Relaxed structures: P42/m La2Pd2O5(110) on P3221 SiO2(10-10)

1 cell of La2Pd2O5(110) on 2 of SiO2(10-10), with [001] along [0001]; the film is strained by +3.2% and −4.1% in the plane and +0.8% along its normal. The learned potential PET-MAD placed the film on the substrate, for up to three pairs of terminations. DFT then relaxed up to 6 Å on each side of the interface, with the rest of the substrate held and the rest of the film rigid, and the same atoms of each slab alone.

The interface (20 La, 110 O, 20 Pd and 30 Si atoms), relaxed in r2SCAN+rVV10:
180
Lattice="0 5.3827 0 -9.748 0 0 0 0 60.48" pbc="T T F"
O -5.275 4.505 7.692
O -0.401 4.505 7.692
Si -4.905 3.753 8.943
Si -0.031 3.753 8.943
O -5.613 2.419 9.485
O -0.739 2.419 9.485
O -8.673 4.196 10.039
O -3.799 4.196 10.039
O -7.62 1.178 10.629
O -2.746 1.178 10.629
Si -6.153 1.794 10.875
Si -1.279 1.794 10.875
Si -8.588 5.38 11.151
Si -3.714 5.38 11.151
O -5.193 0.599 11.381
O -0.319 0.599 11.381
O -6.186 2.972 11.977
O -1.312 2.972 11.977
O -8.052 4.76 12.534
O -3.178 4.76 12.534
Si -7.129 3.579 13.137
Si -2.255 3.579 13.137
O -8.072 2.396 13.702
O -3.198 2.396 13.702
O -6.204 4.193 14.302
O -1.33 4.193 14.302
O -5.219 1.19 14.87
O -0.345 1.19 14.87
Si -8.616 1.794 15.096
Si -3.742 1.794 15.096
Si -6.179 0 15.396
Si -1.305 0 15.396
O -7.656 0.604 15.622
O -2.782 0.604 15.622
O -8.641 2.984 16.191
O -3.767 2.984 16.191
O -5.636 4.779 16.788
O -0.762 4.779 16.788
Si -9.575 3.588 17.357
Si -4.701 3.588 17.357
O -5.636 2.398 17.925
O -0.762 2.398 17.925
O -8.641 4.193 18.523
O -3.767 4.193 18.523
O -7.656 1.19 19.091
O -2.782 1.19 19.091
Si -6.179 1.794 19.317
Si -1.305 1.794 19.317
Si -8.616 0 19.617
Si -3.742 0 19.617
O -5.219 0.604 19.843
O -0.345 0.604 19.843
O -6.204 2.984 20.412
O -1.33 2.984 20.412
O -8.073 4.779 21.009
O -3.199 4.779 21.009
Si -7.138 3.588 21.578
Si -2.264 3.588 21.578
O -8.073 2.398 22.146
O -3.199 2.398 22.146
O -6.204 4.193 22.744
O -1.33 4.193 22.744
O -5.219 1.19 23.312
O -0.345 1.19 23.312
Si -8.616 1.794 23.538
Si -3.742 1.794 23.538
Si -1.306 0.015 23.823
Si -6.173 5.358 23.861
O -7.639 0.619 24.081
O -2.782 0.612 24.063
O -3.805 3.022 24.519
O -8.634 2.984 24.722
O -0.655 4.945 25.212
O -5.751 4.615 25.258
Si -4.612 3.573 25.774
Si -9.508 3.781 25.866
O -0.892 2.691 26.321
O -3.43 4.471 26.394
O -5.069 2.309 26.701
O -8.81 4.511 27.18
O -6.957 0.879 27.809
Si -1.218 2.183 27.803
O -2.181 0.865 27.943
Si -3.009 4.844 27.863
Si -5.47 1.451 28.064
Si -8.431 0.346 28.284
O -9.552 1.543 28.27
O -2.176 3.487 28.438
O -4.463 0.064 28.476
O -5.215 2.387 29.319
O -8.255 5.243 29.835
O -8.144 2.704 30.282
La -3.269 1.387 30.506
Pd -9.678 3.921 30.606
O -1.425 5.262 31.045
La -6.203 3.846 31.123
O -1.343 2.608 31.168
Pd -7.853 1.208 31.495
O -4.324 5.306 31.893
O -4.33 2.644 32.077
Pd -0.807 1.196 32.472
La -2.517 3.983 32.842
O -7.267 2.471 32.937
O -7.266 5.209 32.904
Pd -8.716 3.858 33.349
La -5.141 1.195 33.74
O -0.409 2.557 33.918
O -0.401 5.183 33.899
O -3.32 2.56 34.879
O -3.331 5.208 34.862
La -8.387 1.173 34.989
Pd -4.757 3.878 35.402
O -6.214 2.514 35.792
O -6.211 5.261 35.783
La -1.208 3.863 35.991
Pd -2.911 1.18 36.302
O -9.167 2.527 36.76
O -9.168 5.211 36.758
Pd -5.67 1.185 37.212
La -7.383 3.879 37.527
O -2.372 2.485 37.735
O -2.375 5.231 37.725
Pd -3.829 3.866 38.117
La -0.218 1.182 38.522
O -5.278 2.559 38.656
O -5.266 5.187 38.651
O -8.193 2.559 39.628
O -8.182 5.185 39.622
La -3.495 1.178 39.756
Pd -9.631 3.878 40.162
O -1.337 5.261 40.543
O -1.34 2.514 40.552
La -6.082 3.863 40.751
Pd -7.785 1.18 41.062
O -4.293 2.527 41.52
O -4.294 5.211 41.518
Pd -0.796 1.185 41.973
La -2.509 3.879 42.287
O -7.246 2.485 42.495
O -7.249 5.231 42.485
Pd -8.703 3.866 42.877
La -5.092 1.182 43.282
O -0.404 2.559 43.416
O -0.392 5.187 43.411
O -3.318 2.559 44.388
O -3.308 5.185 44.382
La -8.369 1.178 44.516
Pd -4.757 3.878 44.922
O -6.214 2.514 45.313
O -6.211 5.261 45.303
La -1.208 3.863 45.511
Pd -2.911 1.18 45.822
O -9.167 2.527 46.28
O -9.168 5.211 46.279
Pd -5.67 1.185 46.733
La -7.383 3.879 47.047
O -2.375 5.231 47.245
O -2.372 2.485 47.255
Pd -3.829 3.866 47.637
La -0.231 1.175 48.008
O -5.246 2.539 48.19
O -5.246 5.2 48.185
O -8.162 2.55 49.105
O -8.166 5.181 49.105
La -3.476 1.181 49.333
Pd -9.629 3.864 49.583
O -1.36 2.513 49.983
O -1.353 5.218 49.982
La -6.056 3.867 50.205
Pd -7.766 1.173 50.522
O -4.326 2.511 51.245
O -4.325 5.223 51.253
Pd -0.748 1.176 51.415
La -2.205 3.87 51.799
O -7.227 2.542 51.924
O -7.228 5.191 51.927
Pd -8.764 3.868 52.343
La -5.539 1.176 52.605
O -0.455 2.573 52.768
O -0.455 5.164 52.772

The strained slab of P42/m La2Pd2O5(110) alone (20 La, 50 O and 20 Pd atoms), relaxed in r2SCAN+rVV10:
90
Lattice="0 5.3827 0 -9.748 0 0 0 0 35.84" pbc="T T F"
O -8.132 2.606 6.676
O -8.133 5.174 6.675
La -3.123 1.2 6.835
Pd -9.607 3.89 7.077
O -1.399 2.556 7.497
O -1.4 5.223 7.495
La -6.41 3.891 7.667
Pd -7.847 1.198 8.035
O -4.287 2.536 8.211
O -4.288 5.247 8.211
Pd -0.844 1.197 8.893
La -2.531 3.891 9.212
O -7.259 2.537 9.473
O -7.26 5.241 9.472
Pd -8.745 3.889 9.844
La -5.13 1.201 10.095
O -0.459 2.574 10.329
O -0.459 5.202 10.329
O -3.355 5.219 11.245
O -3.356 2.564 11.252
La -8.396 1.196 11.41
Pd -4.776 3.894 11.801
O -6.233 2.53 12.192
O -6.229 5.276 12.182
La -1.227 3.879 12.39
Pd -2.93 1.196 12.701
O -9.186 2.543 13.159
O -9.187 5.227 13.158
Pd -5.689 1.2 13.612
La -7.402 3.895 13.927
O -2.39 2.501 14.134
O -2.394 5.247 14.124
Pd -3.848 3.882 14.516
La -0.237 1.198 14.922
O -5.296 2.575 15.055
O -5.284 5.203 15.051
O -8.211 2.575 16.027
O -8.2 5.201 16.021
La -3.514 1.194 16.155
Pd -9.65 3.894 16.561
O -1.355 5.276 16.942
O -1.359 2.53 16.952
La -6.101 3.879 17.15
Pd -7.804 1.196 17.461
O -4.312 2.543 17.919
O -4.313 5.227 17.918
Pd -0.815 1.2 18.372
La -2.528 3.895 18.687
O -7.264 2.501 18.895
O -7.268 5.247 18.885
Pd -8.722 3.882 19.276
La -5.111 1.198 19.682
O -0.422 2.575 19.815
O -0.41 5.203 19.811
O -3.337 2.575 20.787
O -3.326 5.201 20.782
La -8.388 1.194 20.915
Pd -4.776 3.894 21.321
O -6.233 2.53 21.712
O -6.229 5.276 21.703
La -1.227 3.879 21.91
Pd -2.93 1.196 22.221
O -9.186 2.543 22.679
O -9.187 5.227 22.678
Pd -5.689 1.2 23.132
La -7.402 3.895 23.447
O -2.394 5.247 23.645
O -2.39 2.501 23.654
Pd -3.848 3.882 24.036
La -0.25 1.191 24.408
O -5.265 2.555 24.589
O -5.265 5.216 24.584
O -8.181 2.566 25.504
O -8.185 5.196 25.504
La -3.495 1.196 25.732
Pd -9.647 3.879 25.983
O -1.379 2.529 26.382
O -1.372 5.234 26.382
La -6.075 3.883 26.605
Pd -7.785 1.189 26.922
O -4.345 2.527 27.645
O -4.344 5.239 27.653
Pd -0.767 1.192 27.814
La -2.224 3.886 28.199
O -7.246 2.558 28.323
O -7.247 5.206 28.326
Pd -8.783 3.883 28.742
La -5.558 1.192 29.004
O -0.474 2.589 29.168
O -0.473 5.179 29.172

The interface (20 La, 110 O, 20 Pd and 30 Si atoms), relaxed in r2SCAN+rVV10:
180
Lattice="0 5.3827 0 -9.748 0 0 0 0 57.6" pbc="T T F"
O -8.764 3.945 6.63
O -3.89 3.945 6.63
O -6.995 0.761 6.869
O -2.122 0.761 6.869
Si -8.28 5.165 7.42
Si -3.406 5.165 7.42
Si -5.91 1.584 7.638
Si -1.036 1.584 7.638
O -9.342 1.032 7.726
O -4.468 1.032 7.726
O -6.19 2.802 8.582
O -1.316 2.802 8.582
O -7.778 4.863 8.984
O -2.904 4.863 8.984
Si -7.112 3.586 9.679
Si -2.238 3.586 9.679
O -8.122 2.469 10.254
O -3.248 2.469 10.254
O -6.176 4.16 10.866
O -1.302 4.16 10.866
O -5.216 1.18 11.389
O -0.342 1.18 11.389
Si -8.619 1.802 11.634
Si -3.745 1.802 11.634
Si -6.179 0 11.934
Si -1.305 0 11.934
O -7.656 0.604 12.16
O -2.782 0.604 12.16
O -8.641 2.984 12.729
O -3.767 2.984 12.729
O -5.636 4.779 13.327
O -0.762 4.779 13.327
Si -9.575 3.588 13.895
Si -4.701 3.588 13.895
O -5.636 2.398 14.463
O -0.762 2.398 14.463
O -8.641 4.193 15.061
O -3.767 4.193 15.061
O -7.656 1.19 15.63
O -2.782 1.19 15.63
Si -6.179 1.794 15.855
Si -1.305 1.794 15.855
Si -8.616 0 16.155
Si -3.742 0 16.155
O -5.219 0.604 16.381
O -0.345 0.604 16.381
O -6.204 2.984 16.95
O -1.33 2.984 16.95
O -8.073 4.779 17.548
O -3.199 4.779 17.548
Si -7.138 3.588 18.116
Si -2.264 3.588 18.116
O -8.073 2.398 18.684
O -3.199 2.398 18.684
O -6.204 4.193 19.282
O -1.33 4.193 19.282
O -5.219 1.19 19.851
O -0.345 1.19 19.851
Si -8.616 1.794 20.076
Si -3.742 1.794 20.076
Si -6.179 0 20.377
Si -1.305 0 20.377
O -7.656 0.604 20.602
O -2.782 0.604 20.602
O -8.641 2.984 21.171
O -3.767 2.984 21.171
O -5.652 4.778 21.777
O -0.756 4.765 21.761
Si -4.733 3.556 22.303
Si -9.566 3.598 22.372
O -5.681 2.269 22.63
O -0.711 2.52 23.165
O -3.845 4.075 23.536
O -8.599 4.271 23.487
O -2.705 1.08 23.819
O -7.644 1.216 24.138
Si -6.119 1.728 24.068
Si -1.397 1.798 24.463
Si -3.678 5.369 24.51
Si -8.619 0.027 24.621
O -5.168 0.619 24.703
O -6.154 3.117 24.922
O -0.297 0.667 24.955
O -1.784 2.76 25.685
O -3.028 5.007 25.905
O -7.953 4.682 25.978
Si -7.081 3.329 26.172
Si -2.797 3.602 26.729
O -4.253 3.011 27.029
O -7.249 2.433 27.393
O -2.028 3.984 28.123
O -2.226 1.398 28.469
La -7.305 0.03 28.658
Pd -0.709 2.601 28.852
O -8.997 3.966 29.326
O -9.06 1.279 29.435
La -4.227 2.574 29.399
Pd -2.548 5.303 29.702
O -6.111 1.286 30.149
O -6.125 4.009 30.092
Pd -9.607 5.268 30.747
La -7.863 2.657 31.048
O -3.147 3.915 31.114
O -3.139 1.156 31.172
Pd -1.698 2.552 31.579
La -5.281 5.277 31.924
O -0.264 3.866 32.143
O -0.263 1.254 32.167
O -7.08 1.25 33.074
O -7.072 3.904 33.069
La -2.037 5.25 33.214
Pd -5.653 2.573 33.611
O -4.196 1.209 34.002
O -4.199 3.955 33.993
La -9.202 2.558 34.201
Pd -7.499 5.257 34.512
O -1.242 1.222 34.97
O -1.241 3.906 34.968
Pd -4.74 5.262 35.422
La -3.027 2.574 35.737
O -8.038 1.18 35.945
O -8.034 3.926 35.935
Pd -6.58 2.561 36.327
La -0.444 5.26 36.732
O -5.132 1.254 36.866
O -5.144 3.882 36.861
O -2.217 1.254 37.838
O -2.228 3.88 37.832
La -6.914 5.255 37.965
Pd -0.779 2.573 38.371
O -9.07 1.209 38.762
O -9.073 3.955 38.753
La -4.328 2.558 38.961
Pd -2.625 5.257 39.272
O -6.116 1.222 39.73
O -6.115 3.906 39.728
Pd -9.614 5.262 40.182
La -7.901 2.574 40.497
O -3.164 1.18 40.705
O -3.16 3.926 40.695
Pd -1.706 2.561 41.087
La -5.318 5.26 41.492
O -0.258 1.254 41.626
O -0.27 3.882 41.621
O -7.091 1.254 42.598
O -7.102 3.88 42.592
La -2.04 5.255 42.725
Pd -5.653 2.573 43.132
O -4.196 1.209 43.522
O -4.199 3.955 43.513
La -9.202 2.558 43.721
Pd -7.499 5.257 44.032
O -1.242 1.222 44.49
O -1.241 3.906 44.488
Pd -4.74 5.262 44.943
La -3.027 2.574 45.257
O -8.038 1.18 45.465
O -8.034 3.926 45.455
Pd -6.58 2.561 45.847
La -0.43 5.253 46.218
O -5.164 1.234 46.4
O -5.164 3.895 46.395
O -2.248 1.245 47.315
O -2.244 3.876 47.315
La -6.934 5.258 47.542
Pd -0.781 2.558 47.793
O -9.05 1.208 48.193
O -9.057 3.913 48.192
La -4.353 2.562 48.415
Pd -2.644 5.251 48.732
O -6.083 1.206 49.455
O -6.085 3.918 49.463
Pd -9.661 5.254 49.625
La -8.205 2.565 50.009
O -3.182 1.237 50.133
O -3.182 3.886 50.137
Pd -1.645 2.563 50.552
La -4.87 5.253 50.815
O -0.206 1.268 50.978
O -0.207 3.859 50.982

The interface (20 La, 110 O, 20 Pd and 30 Si atoms), relaxed in r2SCAN+rVV10:
180
Lattice="0 5.3827 0 -9.748 0 0 0 0 60.48" pbc="T T F"
O -8.764 3.945 7.607
O -3.89 3.945 7.607
O -6.995 0.761 7.845
O -2.122 0.761 7.845
Si -8.28 5.165 8.396
Si -3.406 5.165 8.396
Si -5.91 1.584 8.614
Si -1.036 1.584 8.614
O -9.342 1.032 8.702
O -4.468 1.032 8.702
O -6.19 2.802 9.558
O -1.316 2.802 9.558
O -7.778 4.863 9.96
O -2.904 4.863 9.96
Si -7.112 3.586 10.655
Si -2.238 3.586 10.655
O -8.122 2.469 11.23
O -3.248 2.469 11.23
O -6.176 4.16 11.842
O -1.302 4.16 11.842
O -5.216 1.18 12.365
O -0.342 1.18 12.365
Si -8.619 1.802 12.61
Si -3.745 1.802 12.61
Si -6.179 0 12.911
Si -1.305 0 12.911
O -7.656 0.604 13.136
O -2.782 0.604 13.136
O -8.641 2.984 13.705
O -3.767 2.984 13.705
O -5.636 4.779 14.303
O -0.762 4.779 14.303
Si -9.575 3.588 14.871
Si -4.701 3.588 14.871
O -5.636 2.398 15.439
O -0.762 2.398 15.439
O -8.641 4.193 16.037
O -3.767 4.193 16.037
O -7.656 1.19 16.606
O -2.782 1.19 16.606
Si -6.179 1.794 16.832
Si -1.305 1.794 16.832
Si -8.616 0 17.131
Si -3.742 0 17.131
O -5.219 0.604 17.358
O -0.345 0.604 17.358
O -6.204 2.984 17.926
O -1.33 2.984 17.926
O -8.073 4.779 18.524
O -3.199 4.779 18.524
Si -7.138 3.588 19.092
Si -2.264 3.588 19.092
O -8.073 2.398 19.66
O -3.199 2.398 19.66
O -6.204 4.193 20.258
O -1.33 4.193 20.258
O -5.219 1.19 20.827
O -0.345 1.19 20.827
Si -8.616 1.794 21.052
Si -3.742 1.794 21.052
Si -6.179 0 21.353
Si -1.305 0 21.353
O -7.656 0.604 21.578
O -2.782 0.604 21.578
O -8.641 2.984 22.147
O -3.767 2.984 22.147
O -5.628 4.778 22.741
O -0.757 4.789 22.748
Si -9.561 3.598 23.305
Si -4.684 3.609 23.333
O -0.744 2.36 23.773
O -5.587 2.536 24.12
O -3.689 4.27 24.424
O -8.645 4.149 24.499
O -7.608 1.156 24.89
O -2.729 1.225 25.003
Si -1.213 1.767 25.18
Si -6.247 1.831 25.431
Si -3.705 0.068 25.512
Si -8.541 0.003 25.553
O -0.291 0.597 25.744
O -5.165 0.648 25.862
O -1.335 3.053 26.183
O -6.482 2.754 26.721
O -3.185 4.727 26.913
O -7.854 4.921 26.9
Si -2.592 3.245 27.126
Si -7.63 3.503 27.735
O -3.344 2.12 27.817
O -8.97 2.752 28.012
La -4.909 0.277 28.801
O -6.832 4.053 29.069
O -6.847 1.361 29.513
Pd -5.529 2.771 30.033
O -4.093 4.138 30.352
La -9.137 2.558 30.534
O -4.156 1.433 30.589
Pd -7.328 5.312 30.843
O -0.969 3.96 31.291
O -1.014 1.319 31.375
Pd -4.62 5.364 31.899
La -2.689 2.708 32.051
O -7.882 3.945 32.204
O -7.846 1.195 32.278
Pd -6.429 2.605 32.686
La -0.309 5.308 33.036
O -5.006 3.923 33.239
O -5.039 1.297 33.32
O -2.078 1.304 34.199
O -2.069 3.93 34.188
La -6.802 5.288 34.369
Pd -0.628 2.612 34.729
O -8.919 1.247 35.12
O -8.923 3.994 35.111
La -4.178 2.597 35.319
Pd -2.474 5.296 35.629
O -5.966 1.26 36.087
O -5.965 3.945 36.086
Pd -9.464 5.301 36.54
La -7.75 2.612 36.855
O -3.014 1.219 37.063
O -3.01 3.965 37.053
Pd -1.556 2.6 37.444
La -5.167 5.298 37.85
O -0.108 1.293 37.983
O -0.12 3.921 37.979
O -6.952 3.919 38.95
O -6.941 1.293 38.955
La -1.89 5.294 39.083
Pd -5.502 2.612 39.489
O -4.045 1.247 39.88
O -4.049 3.994 39.871
La -9.052 2.597 40.079
Pd -7.348 5.296 40.389
O -1.092 1.26 40.847
O -1.091 3.945 40.846
Pd -4.59 5.301 41.3
La -2.876 2.612 41.615
O -7.888 1.219 41.823
O -7.884 3.965 41.813
Pd -6.43 2.6 42.205
La -0.293 5.298 42.61
O -4.982 1.293 42.743
O -4.994 3.921 42.739
O -2.067 1.293 43.715
O -2.078 3.919 43.71
La -6.764 5.294 43.843
Pd -0.628 2.612 44.249
O -8.919 1.247 44.64
O -8.923 3.994 44.631
La -4.178 2.597 44.839
Pd -2.474 5.296 45.149
O -5.966 1.26 45.607
O -5.965 3.945 45.606
Pd -9.464 5.301 46.06
La -7.75 2.612 46.375
O -3.014 1.219 46.583
O -3.01 3.965 46.573
Pd -1.556 2.6 46.965
La -5.133 5.292 47.339
O -0.105 1.297 47.495
O -0.104 3.908 47.487
O -6.964 1.278 48.445
O -6.958 3.918 48.445
La -1.839 5.292 48.639
Pd -5.529 2.596 48.971
O -4.059 1.235 49.346
O -4.064 3.959 49.345
La -9.207 2.596 49.706
Pd -7.322 5.288 49.848
O -1.197 1.285 50.339
O -1.2 3.907 50.335
Pd -4.543 5.288 50.757
La -2.856 2.598 51.034
O -7.735 1.24 51.337
O -7.731 3.952 51.339
Pd -6.291 2.595 51.742
O -4.903 1.232 52.258
O -4.904 3.961 52.26
La -6.68 5.291 52.867

The strained slab of P42/m La2Pd2O5(110) alone (20 La, 50 O and 20 Pd atoms), relaxed in r2SCAN+rVV10:
90
Lattice="0 5.3827 0 -9.748 0 0 0 0 38.4" pbc="T T F"
La -5.228 5.282 7.181
O -7.017 1.225 7.799
O -7.017 3.955 7.798
Pd -5.644 2.59 8.346
O -4.199 1.234 8.72
O -4.198 3.946 8.718
La -9.052 2.591 9.018
Pd -7.395 5.281 9.292
O -0.98 1.281 9.697
O -0.978 3.903 9.697
Pd -4.626 5.28 10.2
La -2.72 2.592 10.342
O -7.883 1.231 10.705
O -7.882 3.947 10.704
Pd -6.412 2.589 11.075
La -0.338 5.284 11.422
O -4.985 1.271 11.605
O -4.984 3.904 11.605
O -2.088 1.286 12.548
O -2.089 3.895 12.54
La -6.794 5.279 12.715
Pd -0.633 2.593 13.082
O -8.924 1.229 13.473
O -8.928 3.975 13.464
La -4.182 2.578 13.671
Pd -2.479 5.277 13.982
O -5.971 1.242 14.44
O -5.97 3.926 14.439
Pd -9.469 5.282 14.893
La -7.755 2.594 15.208
O -3.019 1.2 15.415
O -3.015 3.946 15.406
Pd -1.561 2.581 15.797
La -5.172 5.279 16.203
O -0.113 1.274 16.336
O -0.125 3.902 16.332
O -6.946 1.274 17.308
O -6.957 3.9 17.303
La -1.895 5.275 17.436
Pd -5.507 2.593 17.842
O -4.05 1.229 18.233
O -4.054 3.975 18.224
La -9.056 2.578 18.432
Pd -7.353 5.277 18.742
O -1.097 1.242 19.2
O -1.096 3.926 19.199
Pd -4.595 5.282 19.653
La -2.881 2.594 19.968
O -7.893 1.2 20.176
O -7.889 3.946 20.166
Pd -6.435 2.581 20.558
La -0.298 5.279 20.963
O -4.987 1.274 21.096
O -4.999 3.902 21.092
O -2.072 1.274 22.068
O -2.083 3.9 22.063
La -6.769 5.275 22.196
Pd -0.633 2.593 22.602
O -8.924 1.229 22.993
O -8.928 3.975 22.984
La -4.182 2.578 23.192
Pd -2.479 5.277 23.502
O -5.971 1.242 23.96
O -5.97 3.926 23.959
Pd -9.469 5.282 24.413
La -7.755 2.594 24.728
O -3.019 1.2 24.936
O -3.015 3.946 24.926
Pd -1.561 2.581 25.317
La -5.138 5.273 25.692
O -0.11 1.278 25.848
O -0.109 3.89 25.84
O -6.968 1.26 26.798
O -6.963 3.9 26.798
La -1.844 5.273 26.992
Pd -5.533 2.578 27.324
O -4.064 1.216 27.699
O -4.069 3.94 27.698
La -9.212 2.577 28.059
Pd -7.327 5.269 28.201
O -1.202 1.266 28.692
O -1.204 3.888 28.688
Pd -4.547 5.269 29.11
La -2.861 2.579 29.387
O -7.739 1.221 29.69
O -7.735 3.934 29.692
Pd -6.296 2.576 30.094
O -4.908 1.213 30.611
O -4.909 3.942 30.613
La -6.685 5.272 31.22
